Relaxed crystal structures

Ba2Pt (R-3m), relaxed in PBE:
{"group": "R-3m", "cell": {"a": 4.615, "c": 22.338}, "sites": [["Pt", "3a", 0, 0, 0], ["Ba", "6c", 0, 0, 0.2587]]}

BaPt (P63/mmc), relaxed in PBE:
{"group": "P6_3/mmc", "cell": {"a": 5.108, "c": 5.496}, "sites": [["Pt", "2a", 0, 0, 0], ["Ba", "2c", "1/3", "2/3", 0.25]]}

Li2Pt (P6/mmm), relaxed in PBE:
{"group": "P6/mmm", "cell": {"a": 4.194, "c": 2.683}, "sites": [["Pt", "1a", 0, 0, 0], ["Li", "2d", "1/3", "2/3", 0.5]]}

CsPt (P63/mmc), relaxed in PBE:
{"group": "P6_3/mmc", "cell": {"a": 5.924, "c": 5.008}, "sites": [["Pt", "2a", 0, 0, 0], ["Cs", "2c", "1/3", "2/3", 0.25]]}

CsPt (Cmcm), relaxed in PBE:
{"group": "Cmcm", "cell": {"a": 5.538, "b": 11.363, "c": 4.831}, "sites": [["Cs", "4c", 0, 0.1511, 0.25], ["Pt", "4c", 0, 0.4708, 0.25]]}

CsBaPt2 (Pmmn), relaxed in PBE:
{"group": "Pmmn", "origin": 2, "cell": {"a": 5.359, "b": 5.312, "c": 9.581}, "sites": [["Pt", "4e", 0.25, -0.0004, 0.2832], ["Cs", "2a", 0.25, 0.25, 0.9233], ["Ba", "2b", 0.25, 0.75, 0.5862]]}

KBaPt2 (Pmmn), relaxed in PBE:
{"group": "Pmmn", "origin": 2, "cell": {"a": 5.259, "b": 5.272, "c": 9.12}, "sites": [["Pt", "4e", 0.25, -0.001, 0.2695], ["K", "2a", 0.25, 0.25, 0.9281], ["Ba", "2b", 0.25, 0.75, 0.5915]]}

CsBaPtAu (P21/m), relaxed in PBE:
{"group": "P2_1/m", "cell": {"a": 5.439, "b": 5.424, "c": 9.727, "beta": 90.11}, "sites": [["Pt", "2e", 0.0062, 0.25, 0.2873], ["Au", "2e", 0.5074, 0.25, 0.2813], ["Cs", "2e", 0.2397, 0.25, 0.9242], ["Ba", "2e", 0.7794, 0.25, 0.5875]]}

CsBa4Pt5 (Cmcm), relaxed in PBE:
{"group": "Cmcm", "cell": {"a": 5.181, "b": 45.753, "c": 5.433}, "sites": [["Pt", "4a", 0, 0, 0], ["Pt", "8f", 0, 0.5961, 0.0004], ["Pt", "8f", 0, 0.1902, -0.0006], ["Ba", "4c", 0, 0.0645, 0.25], ["Ba", "4c", 0, 0.6625, 0.25], ["Ba", "4c", 0, 0.4679, 0.25], ["Ba", "4c", 0, 0.8714, 0.25], ["Cs", "4c", 0, 0.2662, 0.25]]}

CsBa4Pt4Au (Cmc21), no spin, relaxed in PBE:
{"group": "Cmc2_1", "cell": {"a": 5.237, "b": 46.349, "c": 5.442}, "sites": [["Pt", "4a", 0, -0.0003, -0.006], ["Pt", "4a", 0, 0.5962, 0], ["Au", "4a", 0, 0.5968, 0.4992], ["Pt", "4a", 0, 0.1914, 0.0086], ["Pt", "4a", 0, 0.1895, 0.51], ["Ba", "4a", 0, 0.0634, 0.2304], ["Ba", "4a", 0, 0.6649, 0.2516], ["Ba", "4a", 0, 0.4691, 0.2513], ["Ba", "4a", 0, 0.8697, 0.2724], ["Cs", "4a", 0, 0.2657, 0.2503]]}

CsBa4Pt4Au (Cm), relaxed in PBE:
{"group": "Cm", "cell": {"a": 46.279, "b": 5.214, "c": 5.463, "beta": 89.5}, "sites": [["Pt", "2a", 0, 0, 0.997], ["Pt", "2a", 0.0003, 0, 0.4962], ["Pt", "2a", 0.5961, 0, -0.004], ["Au", "2a", 0.5967, 0, 0.4952], ["Pt", "2a", 0.1916, 0, -0.0005], ["Pt", "2a", 0.1899, 0, 0.5008], ["Pt", "2a", 0.405, 0, 0.0076], ["Pt", "2a", 0.4046, 0, 0.5094], ["Pt", "2a", 0.8121, 0, 0.0048], ["Au", "2a", 0.8097, 0, 0.5037], ["Ba", "2a", 0.0632, 0, 0.2287], ["Ba", "2a", 0.6648, 0, 0.2446], ["Ba", "2a", 0.5304, 0, 0.7498], ["Ba", "2a", 0.1303, 0, 0.7664], ["Ba", "2a", 0.9368, 0, 0.7522], ["Ba", "2a", 0.4678, 0, 0.2542], ["Ba", "2a", 0.8746, 0, 0.2571], ["Ba", "2a", 0.3406, 0, 0.7826], ["Cs", "2a", 0.2657, 0, 0.2275], ["Cs", "2a", 0.7331, 0, 0.7371]]}

LaPt (Cmcm), relaxed in PBE:
{"group": "Cmcm", "cell": {"a": 3.997, "b": 11.179, "c": 4.579}, "sites": [["La", "4c", 0, 0.1352, 0.25], ["Pt", "4c", 0, 0.4083, 0.25]]}
